Relaxed structures from a DFT study of gaseous ZrCl(NMe2)2; name: chlorobis(dimethylamido)zirconium

They can include metastable forms and fragments. An ion may have rearranged or come apart. Learned potentials proposed many of the starting structures.

The neutral form of ZrCl(NMe2)2 (4 C, 1 Cl, 12 H, 2 N and 1 Zr atoms, doublet), relaxed in ωB97X-D3(BJ):
20
pbc="F F F"
Zr -0.88 -0.361 0.512
Cl -2.831 -1.157 1.644
C 1.309 1.897 0.749
N 0.113 1.239 1.232
C -0.43 1.856 2.432
H 1.115 2.956 0.492
H 2.118 1.876 1.503
H 1.688 1.399 -0.158
H -1.339 1.324 2.765
H 0.293 1.829 3.269
H -0.711 2.912 2.257
C 0.903 -1.017 -2.006
N -0.238 -1.292 -1.158
C -1.026 -2.427 -1.614
H 1.47 -0.152 -1.628
H 1.597 -1.879 -2.045
H 0.594 -0.786 -3.043
H -0.428 -3.358 -1.632
H -1.884 -2.599 -0.94
H -1.432 -2.261 -2.629

The cation of ZrCl(NMe2)2 (4 C, 1 Cl, 12 H, 2 N and 1 Zr atoms, charge +1, singlet), relaxed in ωB97X-D3(BJ):
20
pbc="F F F"
Zr -0.676 -0.546 0.677
Cl -2.773 -1.079 1.556
C 1.324 1.846 0.712
N 0.165 1.131 1.241
C -0.471 1.812 2.378
H 1.026 2.841 0.341
H 2.085 1.979 1.498
H 1.782 1.291 -0.12
H -1.335 1.234 2.749
H 0.245 1.929 3.207
H -0.835 2.808 2.079
C 0.926 -0.98 -1.966
N -0.175 -1.3 -1.06
C -1.058 -2.359 -1.569
H 1.571 -0.199 -1.539
H 1.544 -1.874 -2.15
H 0.537 -0.617 -2.931
H -0.491 -3.29 -1.733
H -1.869 -2.573 -0.851
H -1.523 -2.053 -2.52

The anion of ZrCl(NMe2)2 (4 C, 1 Cl, 12 H, 2 N and 1 Zr atoms, charge -1, singlet), relaxed in ωB97X-D3(BJ):
20
pbc="F F F"
Zr -1.157 -0.4 0.642
Cl -3.075 -1.398 1.75
C 0.351 1.671 2.602
N -0.017 1.189 1.299
C 0.468 2.03 0.228
H 1.455 1.717 2.736
H -0.044 2.694 2.8
H -0.044 1 3.382
H 0.107 1.658 -0.749
H 0.112 3.079 0.315
H 1.582 2.06 0.188
C 1.048 -1.102 -1.464
N -0.309 -1.287 -1.016
C -1.037 -2.238 -1.819
H 1.592 -0.423 -0.787
H 1.614 -2.058 -1.487
H 1.099 -0.67 -2.49
H -0.56 -3.244 -1.813
H -2.065 -2.359 -1.438
H -1.121 -1.918 -2.881
